Relaxed point defects in InAs (P63mc)

Each is one defect in a periodic cell, named by the atoms that it adds and removes. Nearby atoms may have rearranged, and its site needn't be the most stable one. Unless it was free, the lattice is the bulk crystal's, which may come from another functional.

One interstitial Ni atom (As24In24Ni, charge +2, atomic moments summing to 1.5 μB), loosely relaxed in r2SCAN+rVV10:
49
Lattice="8.5817 0 -7.0538 -4.2909 7.432 -7.0538 4.2909 7.432 7.0538" pbc="T T T"
Ni 4.341 7.453 -11.36
In 4.32 4.862 -10.474
As 4.253 4.929 -7.882
As 2.123 8.675 -7.887
As 6.421 8.671 -7.886
In 2.109 6.188 -7.038
In 6.405 6.174 -7.049
In 4.271 9.912 -7.031
As 8.599 2.394 -4.521
As 4.306 2.511 -4.455
As -2.201 6.251 -4.502
As 0.047 9.933 -4.458
As 6.543 13.689 -4.504
As 2.133 6.235 -4.412
As 6.457 6.182 -4.419
As 8.609 9.909 -4.45
As 4.345 9.951 -4.408
In 8.608 4.929 -3.524
In 0.008 4.961 -3.522
In 4.287 4.984 -3.541
In 2.188 8.71 -3.531
In 6.476 8.667 -3.536
In 4.326 12.431 -3.52
In 6.364 1.301 -3.429
In -2.018 8.735 -3.423
As 2.132 1.231 -0.964
As 10.695 8.64 -0.963
As -0.01 12.361 -0.959
As -0.052 4.944 -0.902
As 4.261 4.942 -0.912
As 8.558 4.93 -0.902
As 2.122 8.658 -0.905
As 6.423 8.656 -0.908
As 4.287 12.381 -0.901
In -0.032 2.429 -0.124
In 2.112 6.175 -0.056
In 6.404 6.179 -0.054
In 10.729 6.168 -0.106
In 4.272 9.888 -0.052
In 2.111 13.621 -0.11
In 4.236 2.473 -0.037
In 0.002 9.916 -0.023
In 8.577 9.855 -0.031
As 2.158 6.155 2.579
As 6.491 6.22 2.579
As 4.286 9.934 2.582
In 4.337 4.98 3.465
In 2.171 8.638 3.458
In 6.446 8.7 3.459

One interstitial Ni atom (As24In24Ni, charge +4), relaxed in r2SCAN+rVV10:
49
Lattice="8.5817 0 -7.0538 -4.2909 7.432 -7.0538 4.2909 7.432 7.0538" pbc="T T T"
Ni 4.339 7.441 -11.331
As 4.254 4.938 -7.858
As 2.139 8.704 -7.869
As 6.419 8.695 -7.866
In 2.125 6.221 -7.024
In 6.411 6.195 -7.048
In 4.286 9.948 -7.014
As 8.603 2.348 -4.546
As 4.302 2.493 -4.452
As -2.222 6.266 -4.5
As 0.036 9.913 -4.457
As 6.562 13.698 -4.519
As 2.11 6.231 -4.392
As 6.438 6.172 -4.409
As 8.602 9.911 -4.439
As 4.344 9.962 -4.385
In -0.014 4.925 -3.537
In 8.575 4.875 -3.543
In 4.266 4.966 -3.549
In 2.181 8.704 -3.529
In 6.468 8.655 -3.545
In 4.325 12.437 -3.506
In 6.343 1.269 -3.412
In -2.023 8.721 -3.407
In 8.59 12.285 -3.394
As 2.147 1.243 -0.976
As 10.705 8.652 -0.974
As 0.009 12.371 -0.966
As -0.051 4.965 -0.906
As 4.269 4.958 -0.907
As 8.571 4.951 -0.913
As 2.129 8.678 -0.894
As 6.429 8.665 -0.905
As 4.302 12.407 -0.884
In -0.016 2.45 -0.151
In 2.122 6.194 -0.071
In 6.422 6.192 -0.069
In 10.753 6.178 -0.123
In 4.289 9.911 -0.065
In 2.121 13.642 -0.111
In 4.243 2.489 -0.046
In 0.011 9.934 -0.022
In 8.591 9.857 -0.036
As 2.137 6.112 2.573
As 6.494 6.197 2.572
As 4.273 9.902 2.578
In 2.157 8.597 3.437
In 6.434 8.672 3.441
In 4.327 4.957 3.452

One interstitial Ni atom (As24In24Ni, charge +1, atomic moments summing to 0.8 μB), loosely relaxed in r2SCAN+rVV10:
49
Lattice="8.5817 0 -7.0538 -4.2909 7.432 -7.0538 4.2909 7.432 7.0538" pbc="T T T"
Ni 4.345 7.46 -11.377
As 4.256 4.93 -7.895
As 2.118 8.665 -7.897
As 6.43 8.66 -7.893
In 2.108 6.18 -7.036
In 6.407 6.168 -7.046
In 4.274 9.897 -7.045
As 8.621 2.412 -4.493
As -2.179 6.265 -4.498
As 0.047 9.939 -4.455
As 6.523 13.671 -4.506
As 4.321 2.515 -4.449
As 2.121 6.226 -4.409
As 6.448 6.197 -4.417
As 4.346 9.947 -4.415
As 8.622 9.919 -4.443
In 2.173 1.272 -3.597
In 8.59 4.93 -3.535
In -0.02 4.958 -3.537
In 4.285 4.988 -3.541
In 2.189 8.71 -3.539
In 6.485 8.679 -3.543
In 4.348 12.426 -3.522
In 6.378 1.266 -3.446
In -2.023 8.742 -3.439
In 8.586 12.323 -3.442
As 2.123 1.234 -0.966
As 10.697 8.645 -0.954
As -0.015 12.363 -0.958
As -0.048 4.939 -0.907
As 4.262 4.939 -0.908
As 8.556 4.921 -0.908
As 2.12 8.656 -0.91
As 6.419 8.653 -0.912
As 4.279 12.382 -0.9
In -0.033 2.436 -0.094
In 10.717 6.169 -0.098
In 2.103 13.627 -0.1
In 4.233 2.463 -0.033
In 2.109 6.171 -0.046
In 6.408 6.173 -0.045
In -0.002 9.915 -0.018
In 4.267 9.887 -0.047
In 8.568 9.859 -0.026
As 2.152 6.159 2.591
As 6.501 6.222 2.59
As 4.299 9.924 2.587
In 4.343 4.987 3.463
In 2.177 8.645 3.466

One interstitial Ni atom (As24In24Ni, charge +3, atomic moments summing to 0.8 μB), loosely relaxed in r2SCAN+rVV10:
49
Lattice="8.5817 0 -7.0538 -4.2909 7.432 -7.0538 4.2909 7.432 7.0538" pbc="T T T"
Ni 4.341 7.455 -11.354
As 4.259 4.931 -7.874
As 2.132 8.679 -7.881
As 6.428 8.678 -7.882
In 2.12 6.195 -7.028
In 6.417 6.184 -7.043
In 4.285 9.923 -7.027
As 8.602 2.375 -4.533
As 4.309 2.505 -4.458
As -2.216 6.262 -4.51
As 0.046 9.931 -4.465
As 6.556 13.693 -4.514
As 2.12 6.232 -4.41
As 6.448 6.178 -4.42
As 4.342 9.949 -4.409
As 8.605 9.912 -4.448
In -0.012 4.947 -3.523
In 8.589 4.912 -3.525
In 4.272 4.977 -3.54
In 2.177 8.702 -3.523
In 6.468 8.66 -3.533
In 4.312 12.422 -3.512
In 6.346 1.28 -3.415
In -2.022 8.734 -3.414
In 8.589 12.288 -3.403
As 2.141 1.239 -0.975
As 10.702 8.645 -0.968
As 0 12.365 -0.962
As 4.269 4.947 -0.916
As 8.565 4.935 -0.906
As -0.048 4.952 -0.907
As 2.125 8.663 -0.904
As 6.426 8.66 -0.911
As 4.295 12.386 -0.9
In -0.02 2.44 -0.131
In 2.124 6.182 -0.056
In 6.416 6.186 -0.054
In 10.744 6.176 -0.113
In 4.279 9.893 -0.052
In 2.124 13.635 -0.114
In 4.246 2.482 -0.039
In 0.012 9.924 -0.016
In 8.585 9.856 -0.029
As 2.148 6.143 2.574
As 6.49 6.216 2.572
As 4.276 9.926 2.577
In 4.324 4.974 3.469
In 2.159 8.623 3.457
In 6.436 8.694 3.452

One interstitial Ni atom (As48In48Ni), loosely relaxed in r2SCAN+rVV10:
97
Lattice="0 0 14.1076 12.8726 7.432 0 0 14.864 0" pbc="T T T"
In 2.178 6.207 0.009
In 6.452 6.211 0.007
In 10.745 6.215 0.017
In 0.001 9.896 0.005
In 4.288 9.907 0.012
In 8.561 9.932 0.005
In 10.716 13.634 0.014
In 6.457 13.664 0.009
In 8.599 17.36 0.008
In 4.279 2.482 0.056
Ni 1.537 0.906 1.315
As 0.049 2.412 2.626
As 2.169 6.213 2.646
As 6.458 6.244 2.648
As 10.71 6.199 2.649
As 0.023 9.936 2.644
As 4.295 9.94 2.648
As 8.605 9.941 2.644
As 10.745 13.637 2.65
As 2.099 13.717 2.624
As 6.452 13.657 2.645
As 8.623 17.359 2.649
As 4.351 2.527 2.697
In 0.024 4.92 3.457
In 4.321 5.008 3.544
In 8.565 4.964 3.545
In 2.15 8.687 3.537
In 6.449 8.718 3.536
In 10.74 8.672 3.514
In 4.258 12.45 3.456
In 8.585 12.41 3.537
In 6.483 16.127 3.544
In 10.758 16.117 3.538
In 12.864 19.853 3.518
In 2.249 1.314 3.736
As 0.008 4.967 6.118
As 4.297 12.405 6.117
As 4.299 4.979 6.184
As 8.58 4.969 6.181
As 2.156 8.678 6.176
As 6.442 8.689 6.173
As 10.722 8.684 6.157
As 8.583 12.412 6.176
As 6.451 16.118 6.183
As 10.733 16.119 6.176
As 12.867 19.826 6.16
As 2.149 1.251 6.309
In 4.302 9.941 7.044
In 8.59 9.933 7.049
In 10.751 13.637 7.044
In 4.336 2.515 7.094
In 2.144 6.198 7.06
In 6.446 6.217 7.074
In 10.735 6.212 7.052
In 0.013 9.921 7.052
In 12.836 9.956 7.061
In 2.158 13.584 7.057
In 6.43 13.641 7.06
In 8.595 17.358 7.075
As 4.282 2.485 9.731
As 2.128 6.194 9.702
As 6.417 6.2 9.712
As 10.704 6.196 9.689
As 4.28 9.927 9.687
As 8.563 9.924 9.687
As 12.827 9.929 9.702
As 2.127 13.592 9.7
As 6.416 13.634 9.702
As 10.725 13.631 9.688
As 8.564 17.348 9.713
As 12.861 17.339 9.689
In 2.098 1.221 10.495
In 4.264 4.964 10.61
In 8.556 4.96 10.598
In 2.132 8.676 10.573
In 6.414 8.683 10.577
In 10.683 8.665 10.578
In 4.278 12.389 10.615
In 8.567 12.398 10.572
In 12.852 12.399 10.615
In 6.418 16.1 10.612
In 10.709 16.105 10.58
In 12.829 19.808 10.579
As 2.195 1.273 13.153
As 4.309 4.957 13.247
As 8.594 4.971 13.236
As 2.145 8.675 13.213
As 6.427 8.683 13.218
As 10.686 8.677 13.211
As 8.576 12.401 13.212
As 6.439 16.135 13.249
As 10.725 16.103 13.22
As 12.849 19.799 13.212
As 0.004 4.976 13.253
As 4.306 12.393 13.253
In 12.838 9.918 14.038
In 2.131 13.601 14.038
